Relaxed structures from a DFT study of interstitial F in amorphous In-Ga-Zn oxide (In:Ga:Zn = 1:4:1)

They can include metastable forms and reference structures, such as a clean host or a free molecule. Learned potentials proposed many of the starting structures, and made any amorphous part.

A periodic cell (FGa48In12O102Zn12, charge -1), relaxed in r2SCAN:
175
Lattice="12.8856 0 0 0 12.8856 0 0 0 12.8856" pbc="T T T"
In 1.77 3.37 0.103
O 9.741 4.374 0.132
In 11.874 8.244 0.076
O 12.233 3.04 0.245
O 7.377 3.386 0.338
Ga 1.938 7.846 0.29
O 4.566 12.152 0.313
O 3.936 4.121 0.354
Ga 6.318 0.163 0.48
Ga 9.021 2.561 0.627
O 5.797 8.411 0.637
O 8.359 0.761 0.837
Ga 1.774 10.766 0.888
O 5.377 1.669 1.028
O 3.628 6.706 0.992
O 2.843 9.249 1.097
Ga 11.381 11.657 1.053
O 12.768 10.402 1.242
Ga 10.321 5.974 1.332
O 8.191 8.973 1.327
O 12.159 0.399 1.389
O 0.601 7.515 1.497
Ga 7.356 7.264 1.598
Zn 6.449 10.025 1.605
O 1.55 4.603 1.809
O 6.829 11.83 1.817
In 3.738 0.62 1.858
O 2.074 1.966 1.873
O 10.864 7.976 1.923
Ga 4.376 8.17 1.866
O 9.83 11.232 1.906
Zn 3.55 5.078 2.041
O 2.058 12.198 1.971
Ga 11.691 3.232 2.072
O 10.051 2.429 2.175
Ga 8.518 12.456 2.243
O 11.567 5.039 2.348
O 8.74 6.082 2.353
Ga 0.745 0.644 2.487
O 5.914 6.831 2.711
Zn 9.684 9.413 2.739
Zn 0.392 5.962 2.796
O 5.043 9.531 2.878
In 12.662 9.048 2.954
O 12.884 2.404 3.279
Ga 1.661 3.392 3.268
O 3.496 3.984 3.675
O 4.204 1.159 3.84
O 6.219 3.793 3.756
O 8.45 0.244 3.936
O 3.001 6.964 3.933
Zn 9.759 1.748 3.967
O 8.655 8.356 4.008
O 11.211 10.072 4.016
Ga 9.167 6.641 4.052
O 1.475 9.815 4.055
O 0.192 7.426 4.237
O 0.809 0.125 4.311
O 1.131 4.806 4.446
Ga 4.925 2.739 4.461
Ga 6.027 6.663 4.505
In 4.862 10.028 4.807
O 3.54 11.636 4.799
O 9.245 3.398 4.907
Ga 7.534 3.917 4.918
Ga 3.006 5.371 4.946
Ga 1.998 8.201 4.865
Ga 1.711 11.496 4.891
O 11.064 0.834 4.998
O 10.575 6.088 5.039
O 7.701 5.888 5.108
Ga 12.768 1.553 5.335
Ga 4.733 0.101 5.375
O 6.176 8.324 5.44
O 6.103 11.6 5.423
Ga 7.828 12.19 5.393
O 6.079 1.431 5.612
O 4.801 5.867 5.677
Ga 12.036 7.192 5.715
Zn 8.031 8.952 5.73
Ga 10.751 10.372 5.734
O 8.869 10.673 5.692
O 1.482 2.527 5.843
O 11.887 3.33 5.829
Ga 10.437 4.406 5.955
O 3.567 8.883 5.966
O 4.199 3.315 6.167
Ga 0.591 4.257 6.271
O 11.193 8.657 6.489
O 1.196 8.011 6.617
O 7.025 3.847 6.717
O 2.294 5.173 6.712
O 1.281 11.202 6.673
O 8.375 0.274 6.95
In 10.507 0.482 6.933
O 3.704 0.604 6.937
O 12.439 5.835 6.861
Ga 2.901 2.285 6.992
Ga 5.293 4.534 7.087
Ga 8.053 5.951 7.086
Zn 6.958 1.948 7.214
O 8.599 7.734 7.175
In 5.09 7.775 7.169
O 11.189 11.432 7.155
O 12.603 0.956 7.312
O 9.515 4.933 7.504
In 2.326 9.663 7.53
Ga 1.866 6.649 7.691
O 6.319 6.136 7.773
Ga 10.245 8.165 7.972
O 3.995 10.926 8.02
Zn 0.085 11.924 8.063
O 0.142 3.865 8.245
O 3.45 7.381 8.332
O 10.345 2.066 8.367
Ga 12.195 2.301 8.549
O 6.27 9.111 8.473
Ga 3.328 12.592 8.496
Ga 12.124 5.45 8.739
Ga 8.084 12.7 8.743
O 2.732 2.286 8.831
O 5.086 4.085 8.868
O 9.474 9.469 9.031
O 6.399 12.128 9.001
O 10.984 6.916 9.062
Ga 5.411 10.604 9.127
O 7.432 1.602 9.157
O 0.881 6.318 9.219
O 1.667 12.603 9.257
Ga 7.829 8.662 9.402
O 2.098 9.374 9.543
Zn 9.555 5.834 9.845
O 7.961 6.895 9.79
O 12.48 10.854 9.802
In 9.236 2.805 9.91
In 6.235 5.585 9.9
O 9.378 12.342 9.918
Ga 3.819 3.191 10.081
O 12.623 1.712 10.235
O 11.02 4.463 10.204
Zn 3.425 8.139 10.169
O 4.211 12.873 10.195
Ga 5.954 0.827 10.306
Ga 1.545 1.233 10.318
In 10.545 10.683 10.432
O 8.153 4.45 10.494
O 3.344 4.884 10.688
Ga 1.694 5.677 10.697
Ga 1.01 10.177 10.739
O 5.02 7.167 10.819
O 4.711 10.149 10.798
O 5.301 2.433 11.025
O 7.558 9.346 11.148
O 2.547 2.334 11.377
O 6.937 0.028 11.638
O 2.545 7.043 11.637
Ga 3.881 11.627 11.597
Zn 5.779 8.741 11.665
Zn 8.918 0.067 11.815
O 9.778 1.913 11.765
O 0.611 4.76 11.78
Ga 11.615 4.585 12.011
O 5.971 5.06 11.988
O 0.658 8.844 11.978
O 10.301 9.22 11.962
O 2.143 11.099 11.954
F 0.914 0.453 12.069
Ga 4.224 5.88 12.139
In 11.819 1.165 12.151
O 10.818 12.117 12.19
Ga 7.953 4.929 12.336
Ga 8.65 8.593 12.421
O 11.188 6.33 12.573
Ga 5.532 3.179 12.774
O 8.119 6.769 12.784

A periodic cell (FGa48In12O102Zn12, charge -1), relaxed in HSE06:
175
Lattice="12.8856 0 0 0 12.8856 0 0 0 12.8856" pbc="T T T"
In 1.783 3.378 0.1
O 9.736 4.374 0.131
In 11.871 8.23 0.082
O 12.225 3.037 0.233
O 7.379 3.387 0.325
O 3.951 4.127 0.349
Ga 1.933 7.857 0.29
O 4.556 12.169 0.31
Ga 6.312 0.161 0.479
Ga 9.02 2.562 0.627
O 5.807 8.425 0.636
O 8.361 0.765 0.84
Ga 1.776 10.778 0.889
O 5.375 1.668 1.016
O 3.643 6.713 0.987
O 2.841 9.255 1.094
Ga 11.391 11.665 1.059
Ga 10.325 5.946 1.329
O 8.197 8.964 1.328
O 12.781 10.416 1.26
O 12.174 0.403 1.385
O 0.607 7.524 1.501
Ga 7.368 7.26 1.602
Zn 6.463 10.018 1.628
O 1.563 4.604 1.798
Ga 4.381 8.189 1.839
O 6.841 11.828 1.799
In 3.739 0.636 1.853
O 2.08 1.973 1.865
O 10.884 7.989 1.923
O 9.841 11.246 1.914
Zn 3.561 5.079 2.037
O 2.069 12.213 1.963
Ga 11.697 3.221 2.06
O 10.055 2.431 2.17
Ga 8.519 12.46 2.24
O 11.575 5.026 2.34
O 8.758 6.089 2.353
Ga 0.754 0.649 2.489
O 5.935 6.832 2.713
Zn 9.701 9.412 2.738
Zn 0.394 5.964 2.796
O 5.046 9.516 2.889
In 12.667 9.052 2.957
O 0.01 2.406 3.267
Ga 1.663 3.401 3.254
O 3.491 3.983 3.678
O 4.214 1.154 3.832
O 6.22 3.771 3.762
O 8.45 0.234 3.937
Zn 9.746 1.754 3.966
O 2.989 6.964 3.959
O 8.661 8.355 4.006
O 11.221 10.067 4.021
Ga 9.164 6.643 4.053
O 1.469 9.817 4.067
O 0.185 7.437 4.243
O 0.805 0.127 4.313
O 1.131 4.798 4.439
Ga 4.923 2.731 4.47
Ga 6.02 6.674 4.506
In 4.85 10.032 4.804
O 3.534 11.636 4.808
O 9.229 3.404 4.907
Ga 7.522 3.928 4.926
Ga 3.001 5.367 4.946
Ga 1.992 8.205 4.877
Ga 1.706 11.498 4.9
O 11.058 0.859 5.009
O 10.569 6.087 5.038
O 7.695 5.893 5.107
Ga 12.765 1.558 5.342
Ga 4.728 0.098 5.375
O 6.165 8.326 5.443
O 6.099 11.596 5.407
Ga 7.824 12.186 5.394
O 6.069 1.419 5.621
O 4.803 5.861 5.67
Ga 12.025 7.189 5.71
Zn 8.025 8.952 5.721
Ga 10.745 10.367 5.731
O 8.868 10.673 5.686
O 11.88 3.345 5.819
O 1.469 2.526 5.866
Ga 10.424 4.406 5.945
O 3.576 8.896 5.976
O 4.199 3.311 6.172
Ga 0.583 4.259 6.265
O 11.19 8.653 6.489
O 1.214 8.02 6.626
O 7.011 3.841 6.717
O 2.285 5.176 6.703
O 1.287 11.197 6.681
In 10.503 0.483 6.93
O 3.697 0.604 6.94
O 12.455 5.848 6.858
O 8.379 0.256 6.96
Ga 2.899 2.286 6.997
Ga 5.289 4.539 7.084
Ga 8.046 5.97 7.081
O 11.186 11.441 7.136
Zn 6.963 1.944 7.212
O 8.601 7.744 7.173
In 5.091 7.782 7.17
O 12.581 0.962 7.317
O 9.499 4.942 7.485
In 2.332 9.665 7.533
Ga 1.867 6.648 7.687
O 6.315 6.143 7.761
Ga 10.247 8.164 7.972
O 3.989 10.927 8.041
Zn 0.082 11.924 8.059
O 0.116 3.863 8.232
O 3.455 7.377 8.322
O 10.33 2.049 8.387
O 6.267 9.11 8.484
Ga 3.327 12.595 8.499
Ga 12.178 2.302 8.556
Ga 12.133 5.453 8.734
O 2.74 2.298 8.833
Ga 8.083 12.695 8.755
O 5.077 4.115 8.869
O 10.982 6.905 9.045
O 9.482 9.451 9.049
O 6.402 12.124 9.012
Ga 5.41 10.605 9.135
O 7.432 1.592 9.164
O 0.893 6.301 9.218
O 1.666 12.627 9.249
Ga 7.831 8.651 9.401
O 2.092 9.369 9.54
Zn 9.553 5.81 9.807
O 7.955 6.879 9.766
O 12.475 10.845 9.812
In 9.225 2.787 9.924
In 6.231 5.592 9.893
O 9.362 12.308 9.934
Ga 3.819 3.202 10.081
O 12.621 1.72 10.238
O 11.03 4.465 10.204
Zn 3.413 8.118 10.161
O 4.212 12.868 10.197
Ga 5.95 0.82 10.312
Ga 1.542 1.249 10.312
In 10.549 10.673 10.444
O 8.163 4.44 10.487
O 3.34 4.888 10.699
Ga 1.692 5.676 10.708
Ga 1.008 10.165 10.741
O 5.015 7.16 10.823
O 4.718 10.158 10.805
O 5.294 2.43 11.016
O 7.565 9.316 11.148
O 2.536 2.349 11.373
O 6.935 0.037 11.644
O 2.535 7.044 11.644
Ga 3.878 11.628 11.599
Zn 5.777 8.738 11.661
Zn 8.921 0.064 11.824
O 9.78 1.91 11.766
O 0.616 4.755 11.786
Ga 11.621 4.582 12.004
O 5.978 5.056 11.967
O 0.645 8.846 11.99
O 10.304 9.212 11.967
O 2.142 11.091 11.953
F 0.915 0.458 12.056
In 11.823 1.163 12.148
Ga 4.23 5.877 12.139
O 10.832 12.121 12.196
Ga 7.954 4.926 12.324
Ga 8.654 8.584 12.427
O 11.198 6.319 12.587
Ga 5.537 3.177 12.762
O 8.117 6.762 12.788
